Relaxed crystal structures

SbAsO3 (P21/c), relaxed in HSE06+D3:
{"group": "P2_1/n", "cell": {"a": 5.346, "b": 12.916, "c": 4.51, "beta": 95.31}, "sites": [["As", "4e", 0.2613, 0.0937, 0.039], ["Sb", "4e", 0.3265, 0.3564, 0.0091], ["O", "4e", 0.434, 0.2106, 0.0701], ["O", "4e", 0.6704, 0.408, 0.1506], ["O", "4e", 0.9563, 0.1381, 0.1074]]}

Pb2Sb3O9Cl (R-3), relaxed in HSE06+D3:
{"group": "R-3", "cell": {"a": 5.255, "c": 61.25}, "sites": [["Sb", "6c", 0, 0, 0.3333], ["Sb", "6c", 0, 0, 0.4206], ["Sb", "6c", 0, 0, 0.2456], ["Pb", "6c", 0, 0, 0.0438], ["Pb", "6c", 0, 0, 0.1332], ["Cl", "6c", 0, 0, 0.1831], ["O", "18f", 0.6218, -0.0001, 0.0179], ["O", "18f", 0.3813, 0.0016, 0.0696], ["O", "18f", 0.6282, -0.0028, 0.1052]]}

Pb2Sb3O9Br (R-3), relaxed in HSE06+D3:
{"group": "R-3", "cell": {"a": 5.25, "c": 61.789}, "sites": [["Sb", "6c", 0, 0, 0.3333], ["Sb", "6c", 0, 0, 0.4199], ["Sb", "6c", 0, 0, 0.2463], ["Pb", "6c", 0, 0, 0.0435], ["Pb", "6c", 0, 0, 0.1315], ["Br", "6c", 0, 0, 0.1836], ["O", "18f", 0.622, -0.0001, 0.0178], ["O", "18f", 0.3817, 0.0016, 0.069], ["O", "18f", 0.6313, -0.0028, 0.1042]]}

Pb2Sb3O9Br (P-3), relaxed in HSE06+D3:
{"group": "P-3", "cell": {"a": 5.248, "c": 21.029}, "sites": [["Sb", "2d", "1/3", "2/3", 0], ["Sb", "2d", "1/3", "2/3", 0.2545], ["Sb", "2d", "1/3", "2/3", 0.7441], ["Pb", "2c", 0, 0, 0.1279], ["Pb", "2c", 0, 0, 0.3884], ["Br", "2d", "1/3", "2/3", 0.5531], ["O", "6g", 0.6221, -0.0001, 0.0522], ["O", "6g", 0.3815, 0.0016, 0.2028], ["O", "6g", 0.6306, -0.0027, 0.3065]]}

Pb2Sb3O9F (R-3), relaxed in HSE06+D3:
{"group": "R-3", "cell": {"a": 5.259, "c": 58.042}, "sites": [["Sb", "6c", 0, 0, 0.3333], ["Sb", "6c", 0, 0, 0.4254], ["Sb", "6c", 0, 0, 0.2406], ["Pb", "6c", 0, 0, 0.0462], ["Pb", "6c", 0, 0, 0.1393], ["F", "6c", 0, 0, 0.1785], ["O", "18f", 0.6215, -0.0001, 0.0189], ["O", "18f", 0.38, 0.0018, 0.0735], ["O", "18f", 0.622, -0.003, 0.1113]]}

Pb2Sb3O9Br (P-3), relaxed in r2SCAN+rVV10:
{"group": "P-3", "cell": {"a": 5.266, "c": 20.817}, "sites": [["Sb", "2d", "1/3", "2/3", 0], ["Sb", "2d", "1/3", "2/3", 0.258], ["Sb", "2d", "1/3", "2/3", 0.7401], ["Pb", "2c", 0, 0, 0.1299], ["Pb", "2c", 0, 0, 0.3909], ["Br", "2d", "1/3", "2/3", 0.5529], ["O", "6g", 0.6224, -0.0001, 0.0532], ["O", "6g", 0.3827, 0.0022, 0.2055], ["O", "6g", 0.6354, -0.0036, 0.3107]]}

Sn5Sb5O17F3 (P1), relaxed in HSE06+D3:
{"group": "P1", "cell": {"a": 5.716, "b": 4.762, "c": 14.41, "alpha": 92.37, "beta": 94.81, "gamma": 89.34}, "sites": [["Sn", "1a", 0, 0, 0], ["Sn", "1a", 0.5015, 0.4947, -0.0014], ["Sb", "1a", 0.3541, 0.0207, 0.1831], ["Sn", "1a", 0.8403, 0.5145, 0.1847], ["Sn", "1a", 0.6493, -0.0363, 0.8174], ["Sn", "1a", 0.1482, 0.4841, 0.8168], ["Sb", "1a", 0.6787, 0.9354, 0.3949], ["Sb", "1a", 0.2211, 0.509, 0.374], ["Sb", "1a", 0.3105, -0.0177, 0.6255], ["Sb", "1a", 0.8071, 0.4142, 0.6265], ["O", "1a", 0.8108, 0.3254, 0.053], ["O", "1a", 0.3021, 0.1979, 0.0584], ["O", "1a", 0.1992, 0.6865, 0.9439], ["O", "1a", 0.6996, 0.797, 0.9445], ["O", "1a", 0.542, 0.7147, 0.1226], ["O", "1a", 0.0594, 0.8226, 0.1286], ["O", "1a", 0.4519, 0.2913, 0.8725], ["O", "1a", 0.9538, 0.1686, 0.8719], ["O", "1a", 0.1502, 0.3178, 0.2415], ["O", "1a", 0.6414, 0.2023, 0.2225], ["O", "1a", 0.8357, 0.636, 0.7555], ["O", "1a", 0.338, 0.7952, 0.7559], ["O", "1a", 0.8804, 0.7269, 0.3042], ["O", "1a", 0.3915, 0.813, 0.2975], ["O", "1a", 0.1174, 0.2715, 0.6944], ["O", "1a", 0.6199, 0.1418, 0.6948], ["O", "1a", 0.5221, 0.3066, 0.3953], ["F", "1a", -0.0029, 0.1587, 0.4151], ["F", "1a", 0.4437, 0.5596, 0.5956], ["F", "1a", 0.9612, 0.8224, 0.5951]]}

Sn3Sb2O8F2 (P21/c), relaxed in HSE06+D3:
{"group": "P2_1/c", "cell": {"a": 14.179, "b": 4.803, "c": 5.787, "beta": 94.23}, "sites": [["Sn", "2a", 0, 0, 0], ["Sn", "4e", 0.1834, 0.0096, 0.3466], ["Sb", "4e", 0.3757, 0.5338, 0.1809], ["O", "4e", 0.056, 0.1982, 0.2974], ["O", "4e", 0.1285, 0.6881, 0.5452], ["O", "4e", 0.2452, 0.1691, 0.6556], ["O", "4e", 0.3078, 0.683, 0.8721], ["F", "4e", 0.4067, 0.127, 0.0275]]}

Pb4Sb5AsO18Br2 (P3), relaxed in HSE06+D3:
{"group": "P3", "cell": {"a": 5.17, "c": 20.922}, "sites": [["As", "1b", "1/3", "2/3", -0.0001], ["Sb", "1c", "2/3", "1/3", 0], ["Sb", "1b", "1/3", "2/3", 0.2556], ["Sb", "1c", "2/3", "1/3", 0.744], ["Sb", "1b", "1/3", "2/3", 0.7426], ["Sb", "1c", "2/3", "1/3", 0.2576], ["Pb", "1a", 0, 0, 0.1263], ["Pb", "1a", 0, 0, 0.8737], ["Pb", "1a", 0, 0, 0.3894], ["Pb", "1a", 0, 0, 0.6105], ["Br", "1b", "1/3", "2/3", 0.5541], ["Br", "1c", "2/3", "1/3", 0.4457], ["O", "3d", 0.6044, -0.0206, 0.0502], ["O", "3d", 0.375, -0.0205, 0.9498], ["O", "3d", 0.3785, 0.0022, 0.2036], ["O", "3d", 0.6219, -0.0015, 0.7963], ["O", "3d", 0.6365, -0.0033, 0.3082], ["O", "3d", 0.3633, 0.0028, 0.6916]]}

Rb2WSb6O18(IO3)2 (P-3m1), relaxed in HSE06+D3:
{"group": "P-3m1", "cell": {"a": 7.173, "c": 11.173}, "sites": [["W", "1a", 0, 0, 0], ["Sb", "6i", 0.1645, 0.8355, 0.2649], ["I", "2d", "1/3", "2/3", 0.5244], ["Rb", "2d", "1/3", "2/3", 0.9175], ["O", "6i", 0.1255, 0.8745, 0.0962], ["O", "6i", 0.867, 0.133, 0.3075], ["O", "6i", 0.4656, 0.5344, 0.2393], ["O", "6i", 0.2062, 0.7938, 0.4482]]}
